Relaxed structures from a DFT study of the reaction Si (adatom) + In (top layer) → Si (top layer) + In (adatom) (incorporation of an adatom) on clean InP(110)

They can include metastable forms and reference structures, such as a clean host or a free molecule. Learned potentials proposed many of the starting structures, and made any amorphous part.

A slab (H12In30P30Si), relaxed in r2SCAN+rVV10 with the first 24 atoms held:
73
Lattice="12.4857 0 0 0 11.7716 0 0 0 25" pbc="T T F"
H 0 1.01 6
H 4.162 1.01 6
H 8.324 1.01 6
H 0 6.896 6
H 4.162 6.896 6
H 8.324 6.896 6
H 2.081 3.589 6.261
H 6.243 3.589 6.261
H 10.405 3.589 6.261
H 2.081 9.475 6.261
H 6.243 9.475 6.261
H 10.405 9.475 6.261
In 0 0 7.429
In 4.162 0 7.429
In 8.324 0 7.429
P 2.081 4.414 7.429
P 6.243 4.414 7.429
P 10.405 4.414 7.429
In 0 5.886 7.429
In 4.162 5.886 7.429
In 8.324 5.886 7.429
P 2.081 10.3 7.429
P 6.243 10.3 7.429
P 10.405 10.3 7.429
P 0 1.4 9.528
P 4.159 1.387 9.537
P 8.326 1.388 9.536
In 2.082 2.869 9.484
In 6.242 2.855 9.46
In 10.404 2.868 9.482
P 0.002 7.263 9.541
P 4.159 7.273 9.535
P 8.326 7.275 9.533
In 2.077 8.746 9.474
In 6.242 8.747 9.478
In 10.411 8.744 9.472
P 6.243 4.334 11.549
P 2.077 4.292 11.613
P 10.409 4.293 11.608
In 0 5.783 11.6
In 4.134 5.788 11.593
In 8.35 5.789 11.59
P 2.056 10.198 11.58
P 6.241 10.192 11.591
P 10.432 10.194 11.577
In 8.342 11.649 11.57
In 0 11.715 11.593
In 4.144 11.658 11.578
In 6.262 2.751 13.537
P 4.137 7.289 13.638
P 8.34 7.282 13.638
P 8.361 1.347 13.671
P 0.003 1.427 13.689
P 4.144 1.364 13.676
P 12.481 7.263 13.688
In 6.242 8.731 13.726
In 2.068 8.761 13.723
In 10.408 8.758 13.72
In 2.1 2.909 13.8
In 10.39 2.907 13.791
In 4.163 11.228 15.326
In 8.324 11.219 15.331
In -0.001 11.279 15.315
In 12.465 5.401 15.396
P 6.202 4.222 15.626
In 3.997 5.665 15.578
In 8.461 5.688 15.609
P 10.388 4.146 16.036
P 2.058 4.155 16.045
P 2.067 10.014 15.966
P 6.241 9.978 15.973
P 10.421 10.006 15.967
Si 6.239 5.995 16.983

A slab (H12In30P30Si), relaxed in r2SCAN+rVV10 with the first 24 atoms held:
73
Lattice="12.4857 0 0 0 11.7716 0 0 0 25" pbc="T T F"
H 0 1.01 6
H 4.162 1.01 6
H 8.324 1.01 6
H 0 6.896 6
H 4.162 6.896 6
H 8.324 6.896 6
H 2.081 3.589 6.261
H 6.243 3.589 6.261
H 10.405 3.589 6.261
H 2.081 9.475 6.261
H 6.243 9.475 6.261
H 10.405 9.475 6.261
In 0 0 7.429
In 4.162 0 7.429
In 8.324 0 7.429
P 2.081 4.414 7.429
P 6.243 4.414 7.429
P 10.405 4.414 7.429
In 0 5.886 7.429
In 4.162 5.886 7.429
In 8.324 5.886 7.429
P 2.081 10.3 7.429
P 6.243 10.3 7.429
P 10.405 10.3 7.429
P 4.162 1.399 9.523
P 8.328 1.38 9.542
P 12.481 1.379 9.542
In 2.069 2.856 9.467
In 6.255 2.856 9.467
In 10.405 2.865 9.486
P 4.162 7.276 9.528
P 8.332 7.279 9.536
P 12.477 7.279 9.536
In 2.08 8.747 9.473
In 6.243 8.747 9.473
In 10.405 8.77 9.493
In 4.162 5.734 11.543
P 2.065 4.291 11.568
P 6.259 4.291 11.569
P 10.405 4.279 11.617
In 8.333 5.779 11.577
In 12.477 5.779 11.577
P 2.089 10.194 11.589
P 6.234 10.194 11.589
P 10.405 10.232 11.605
In 0.018 11.705 11.625
In 4.162 11.688 11.566
In 8.306 11.705 11.625
P 4.161 1.429 13.645
P 0 7.29 13.645
P 8.324 7.29 13.645
P 0.054 1.418 13.736
P 8.269 1.418 13.737
P 4.162 7.13 13.652
In 2.132 8.686 13.68
In 6.192 8.686 13.679
In 10.405 8.751 13.715
In 10.405 2.847 13.789
In 2.135 2.978 13.791
In 6.188 2.978 13.791
In 8.327 11.226 15.324
In 12.482 11.227 15.323
In 4.161 11.306 15.267
In 0.068 5.429 15.355
In 8.257 5.43 15.355
Si 4.163 5.937 15.614
P 2.366 4.47 15.858
P 5.958 4.47 15.857
P 2.135 9.979 15.92
P 6.188 9.979 15.92
P 10.405 4.205 15.97
P 10.405 9.981 15.981
In 4.165 8.161 17.512

A slab (H12In30P30Si), relaxed in r2SCAN+rVV10 with the first 24 atoms held:
73
Lattice="12.4857 0 0 0 11.7716 0 0 0 25" pbc="T T F"
H 0 1.01 6
H 4.162 1.01 6
H 8.324 1.01 6
H 0 6.896 6
H 4.162 6.896 6
H 8.324 6.896 6
H 2.081 3.589 6.261
H 6.243 3.589 6.261
H 10.405 3.589 6.261
H 2.081 9.475 6.261
H 6.243 9.475 6.261
H 10.405 9.475 6.261
In 0 0 7.429
In 4.162 0 7.429
In 8.324 0 7.429
P 2.081 4.414 7.429
P 6.243 4.414 7.429
P 10.405 4.414 7.429
In 0 5.886 7.429
In 4.162 5.886 7.429
In 8.324 5.886 7.429
P 2.081 10.3 7.429
P 6.243 10.3 7.429
P 10.405 10.3 7.429
P 0.005 1.376 9.542
P 4.159 1.379 9.538
P 8.32 1.393 9.53
In 2.077 2.854 9.465
In 6.237 2.855 9.461
In 10.413 2.861 9.483
P 4.16 7.287 9.541
P 8.332 7.271 9.529
P 12.479 7.284 9.531
In 6.261 8.749 9.478
In 2.073 8.755 9.481
In 10.395 8.765 9.485
P 6.246 4.314 11.546
P 2.066 4.283 11.58
P 10.413 4.294 11.589
In 4.151 5.747 11.553
In 8.341 5.784 11.591
In 12.476 5.788 11.573
P 2.088 10.175 11.614
P 6.245 10.17 11.611
P 10.397 10.244 11.585
In 0.017 11.697 11.623
In 4.17 11.654 11.581
In 8.3 11.716 11.601
P 12.45 7.298 13.64
P 4.199 1.348 13.683
P 12.458 1.417 13.724
P 8.298 1.518 13.664
In 2.124 2.817 13.709
In 6.184 2.98 13.735
P 4.16 7.18 13.729
P 8.355 7.165 13.684
In 6.328 8.645 13.706
In 2.064 8.7 13.742
In 10.328 8.731 13.663
In 10.392 3.004 13.833
Si 4.184 5.391 15.076
In 8.311 11.371 15.248
In 0.007 5.412 15.319
In 0.009 11.237 15.322
In 4.143 11.207 15.323
P 2.335 4.386 15.768
P 6.014 4.503 15.777
P 6.299 10.012 15.906
P 10.335 10.04 15.907
P 10.414 4.246 16.022
P 2.073 9.962 15.987
In 8.361 6.011 16.065
In 8.301 8.597 17.768

A slab (H12In30P30Si), relaxed in r2SCAN+rVV10 with the first 24 atoms held:
73
Lattice="12.4857 0 0 0 11.7716 0 0 0 25" pbc="T T F"
H 0 1.01 6
H 4.162 1.01 6
H 8.324 1.01 6
H 0 6.896 6
H 4.162 6.896 6
H 8.324 6.896 6
H 2.081 3.589 6.261
H 6.243 3.589 6.261
H 10.405 3.589 6.261
H 2.081 9.475 6.261
H 6.243 9.475 6.261
H 10.405 9.475 6.261
In 0 0 7.429
In 4.162 0 7.429
In 8.324 0 7.429
P 2.081 4.414 7.429
P 6.243 4.414 7.429
P 10.405 4.414 7.429
In 0 5.886 7.429
In 4.162 5.886 7.429
In 8.324 5.886 7.429
P 2.081 10.3 7.429
P 6.243 10.3 7.429
P 10.405 10.3 7.429
In 2.075 2.844 9.446
P 4.169 1.391 9.527
P 8.325 1.375 9.547
P 12.478 1.383 9.537
In 6.255 2.857 9.472
In 10.399 2.865 9.488
P 4.167 7.281 9.533
P 8.33 7.273 9.539
P 12.473 7.279 9.537
In 2.075 8.74 9.463
In 6.251 8.752 9.481
In 10.4 8.768 9.492
P 2.07 4.309 11.517
In 4.178 5.738 11.547
P 6.26 4.286 11.586
P 10.403 4.283 11.617
In 8.332 5.78 11.588
In 12.467 5.777 11.585
P 2.087 10.217 11.557
P 6.248 10.172 11.618
P 10.388 10.221 11.611
In 4.191 11.675 11.569
In 8.301 11.72 11.646
In 12.473 11.698 11.608
In 2.1 8.682 13.596
P 0.02 1.415 13.712
P 4.167 1.388 13.658
P 8.287 1.474 13.742
In 2.111 2.911 13.65
P 4.163 7.136 13.669
P 0.003 7.239 13.662
P 8.337 7.281 13.659
In 6.219 8.689 13.748
In 10.432 8.735 13.725
In 10.419 2.924 13.828
In 6.166 2.977 13.814
In 12.465 11.236 15.306
In 4.246 11.252 15.282
In 8.335 11.274 15.308
In 8.256 5.459 15.408
Si 4.072 5.784 15.524
In 0.078 5.59 15.649
P 2.361 4.318 15.723
P 2.128 9.99 15.843
P 5.94 4.479 15.912
P 10.403 4.235 16.032
P 6.275 9.986 15.974
P 10.402 10.002 15.97
In 2.205 7.306 16.947

A slab (H12In30P30Si), relaxed in r2SCAN+rVV10 with the first 24 atoms held:
73
Lattice="12.4857 0 0 0 11.7716 0 0 0 25" pbc="T T F"
H 0 1.01 6
H 4.162 1.01 6
H 8.324 1.01 6
H 0 6.896 6
H 4.162 6.896 6
H 8.324 6.896 6
H 2.081 3.589 6.261
H 6.243 3.589 6.261
H 10.405 3.589 6.261
H 2.081 9.475 6.261
H 6.243 9.475 6.261
H 10.405 9.475 6.261
In 0 0 7.429
In 4.162 0 7.429
In 8.324 0 7.429
P 2.081 4.414 7.429
P 6.243 4.414 7.429
P 10.405 4.414 7.429
In 0 5.886 7.429
In 4.162 5.886 7.429
In 8.324 5.886 7.429
P 2.081 10.3 7.429
P 6.243 10.3 7.429
P 10.405 10.3 7.429
In 2.076 2.844 9.45
P 4.162 1.375 9.537
P 8.331 1.373 9.548
P 12.479 1.373 9.548
In 6.248 2.844 9.45
In 10.405 2.867 9.488
P 4.162 7.289 9.525
P 8.333 7.285 9.534
P 12.476 7.285 9.534
In 2.078 8.751 9.481
In 6.246 8.75 9.481
In 10.405 8.77 9.491
P 2.076 4.346 11.504
P 6.247 4.346 11.504
P 10.405 4.321 11.602
In 4.162 5.813 11.588
In 8.329 5.814 11.595
In 12.48 5.815 11.595
P 2.071 10.152 11.624
P 6.253 10.152 11.624
P 10.405 10.174 11.635
In 4.162 11.608 11.556
In 0.006 11.668 11.614
In 8.318 11.668 11.614
P 4.162 1.368 13.596
In 2.138 2.92 13.606
In 6.186 2.92 13.606
P 0.036 1.432 13.682
P 8.287 1.432 13.682
In 10.404 2.851 13.723
P 4.162 7.174 13.728
P 0.035 7.256 13.722
P 8.289 7.256 13.722
In 10.404 8.71 13.786
In 2.148 8.75 13.815
In 6.176 8.751 13.815
In 0.015 11.281 15.319
In 8.309 11.281 15.319
In 0.023 5.357 15.396
In 8.302 5.358 15.396
In 4.162 11.457 15.545
P 2.422 4.447 15.675
P 5.902 4.447 15.675
Si 4.162 6.046 15.757
P 10.405 4.077 16.007
P 2.092 10.075 16.007
P 6.231 10.075 16.006
P 10.405 10.061 15.963
In 4.161 2.546 16.688

A slab (H12In30P30Si), relaxed in r2SCAN+rVV10 with the first 24 atoms held:
73
Lattice="12.4857 0 0 0 11.7716 0 0 0 25" pbc="T T F"
H 0 1.01 6
H 4.162 1.01 6
H 8.324 1.01 6
H 0 6.896 6
H 4.162 6.896 6
H 8.324 6.896 6
H 2.081 3.589 6.261
H 6.243 3.589 6.261
H 10.405 3.589 6.261
H 2.081 9.475 6.261
H 6.243 9.475 6.261
H 10.405 9.475 6.261
In 0 0 7.429
In 4.162 0 7.429
In 8.324 0 7.429
P 2.081 4.414 7.429
P 6.243 4.414 7.429
P 10.405 4.414 7.429
In 0 5.886 7.429
In 4.162 5.886 7.429
In 8.324 5.886 7.429
P 2.081 10.3 7.429
P 6.243 10.3 7.429
P 10.405 10.3 7.429
P -0.001 1.385 9.538
P 4.162 1.385 9.534
P 8.324 1.385 9.538
In 2.079 2.857 9.465
In 6.245 2.857 9.465
In 10.405 2.864 9.482
P 4.162 7.275 9.537
P 8.327 7.281 9.531
P 12.482 7.281 9.531
In 2.083 8.749 9.479
In 6.241 8.749 9.479
In 10.405 8.763 9.487
P 2.076 4.302 11.565
P 6.248 4.302 11.565
P 10.405 4.305 11.598
In 0 5.789 11.575
In 4.162 5.762 11.579
In 8.324 5.788 11.575
P 2.08 10.178 11.604
P 6.244 10.178 11.604
P 10.405 10.215 11.598
In 0.011 11.691 11.604
In 4.162 11.655 11.573
In 8.313 11.691 11.604
P 8.325 7.29 13.65
P 0.024 1.427 13.692
P 4.162 1.358 13.667
P 8.3 1.427 13.692
In 2.137 2.893 13.718
In 6.187 2.893 13.718
P 4.162 7.206 13.675
P -0.001 7.29 13.65
In 10.405 8.763 13.734
In 10.405 2.875 13.752
In 2.103 8.733 13.755
In 6.22 8.733 13.754
In 4.162 11.241 15.333
In 0.005 11.27 15.31
In 8.319 11.27 15.31
In 0.045 5.436 15.355
In 8.279 5.437 15.354
Si 4.162 5.94 15.557
P 2.378 4.461 15.72
P 5.946 4.461 15.719
P 10.405 4.181 15.978
P 2.073 10.014 15.979
P 6.25 10.013 15.979
P 10.405 10.036 15.962
In 4.164 4.881 18.126

A slab (H12In30P30Si), relaxed in r2SCAN+rVV10 with the first 24 atoms held:
73
Lattice="12.4857 0 0 0 11.7716 0 0 0 25" pbc="T T F"
H 0 1.01 6
H 4.162 1.01 6
H 8.324 1.01 6
H 0 6.896 6
H 4.162 6.896 6
H 8.324 6.896 6
H 2.081 3.589 6.261
H 6.243 3.589 6.261
H 10.405 3.589 6.261
H 2.081 9.475 6.261
H 6.243 9.475 6.261
H 10.405 9.475 6.261
In 0 0 7.429
In 4.162 0 7.429
In 8.324 0 7.429
P 2.081 4.414 7.429
P 6.243 4.414 7.429
P 10.405 4.414 7.429
In 0 5.886 7.429
In 4.162 5.886 7.429
In 8.324 5.886 7.429
P 2.081 10.3 7.429
P 6.243 10.3 7.429
P 10.405 10.3 7.429
P -0.001 1.371 9.542
P 4.166 1.376 9.547
P 8.315 1.377 9.544
In 2.077 2.843 9.456
In 10.402 2.848 9.47
In 6.242 2.862 9.474
P 4.174 7.28 9.532
P 8.325 7.28 9.534
P 12.481 7.306 9.508
In 2.097 8.751 9.479
In 6.246 8.758 9.485
In 10.395 8.765 9.484
P 2.067 4.35 11.514
In 12.466 5.803 11.529
P 6.245 4.301 11.581
P 10.4 4.313 11.57
In 4.17 5.794 11.594
In 8.315 5.788 11.579
P 6.24 10.138 11.644
P 2.101 10.157 11.616
P 10.392 10.21 11.598
In 0.019 11.65 11.599
In 4.174 11.645 11.594
In 8.295 11.671 11.607
P 0.082 1.422 13.641
P 12.481 7.36 13.572
P 4.169 1.341 13.693
P 8.319 1.409 13.689
In 10.438 2.83 13.666
In 6.204 2.875 13.738
In 2.203 2.967 13.652
P 8.353 7.258 13.683
P 4.155 7.134 13.789
In 2.125 8.748 13.795
In 6.227 8.681 13.818
In 10.397 8.815 13.765
Si 4.158 5.029 14.723
In 12.467 5.539 15.242
In 4.173 11.212 15.349
In 8.331 11.273 15.335
In 8.214 5.384 15.366
In 0.024 11.405 15.483
P 10.448 4.171 15.889
P 2.111 4.343 15.882
P 5.995 4.31 15.886
P 2.075 10.019 16.014
P 6.272 10.014 16.009
P 10.424 10.064 15.993
In 0.281 2.464 16.82

A slab (H12In30P30Si), relaxed in r2SCAN+rVV10 with the first 24 atoms held:
73
Lattice="12.4857 0 0 0 11.7716 0 0 0 25" pbc="T T F"
H 0 1.01 6
H 4.162 1.01 6
H 8.324 1.01 6
H 0 6.896 6
H 4.162 6.896 6
H 8.324 6.896 6
H 2.081 3.589 6.261
H 6.243 3.589 6.261
H 10.405 3.589 6.261
H 2.081 9.475 6.261
H 6.243 9.475 6.261
H 10.405 9.475 6.261
In 0 0 7.429
In 4.162 0 7.429
In 8.324 0 7.429
P 2.081 4.414 7.429
P 6.243 4.414 7.429
P 10.405 4.414 7.429
In 0 5.886 7.429
In 4.162 5.886 7.429
In 8.324 5.886 7.429
P 2.081 10.3 7.429
P 6.243 10.3 7.429
P 10.405 10.3 7.429
P 0.001 1.376 9.541
P 4.17 1.382 9.539
P 8.317 1.378 9.544
In 2.083 2.847 9.457
In 6.247 2.864 9.469
In 10.402 2.854 9.477
P 4.167 7.271 9.543
P 8.319 7.279 9.536
P 12.482 7.304 9.511
In 2.099 8.753 9.481
In 6.237 8.758 9.488
In 10.389 8.761 9.482
P 2.081 4.343 11.524
In 12.48 5.811 11.54
P 6.251 4.312 11.566
P 10.407 4.32 11.579
In 4.181 5.797 11.616
In 8.322 5.801 11.592
P 6.231 10.14 11.647
P 2.111 10.16 11.62
P 10.377 10.209 11.594
In 0.016 11.627 11.574
In 4.175 11.663 11.588
In 8.284 11.682 11.613
P 0.025 1.395 13.628
In 2.113 2.92 13.633
P 0.008 7.387 13.57
P 4.16 1.404 13.664
P 8.281 1.438 13.687
In 10.407 2.845 13.689
In 6.187 2.954 13.749
P 8.342 7.25 13.708
P 4.157 7.071 13.817
In 2.184 8.722 13.788
In 6.192 8.653 13.803
In 10.38 8.802 13.754
In 12.481 5.541 15.211
In 4.177 11.279 15.326
In 8.308 11.285 15.31
In 8.211 5.352 15.386
In 0.017 11.327 15.397
P 2.199 4.401 15.752
P 10.474 4.179 15.914
P 5.96 4.338 15.883
Si 4.193 5.907 15.879
P 2.1 10.045 15.99
P 6.245 10.027 15.976
P 10.402 10.072 15.98
In 0.503 2.462 16.762
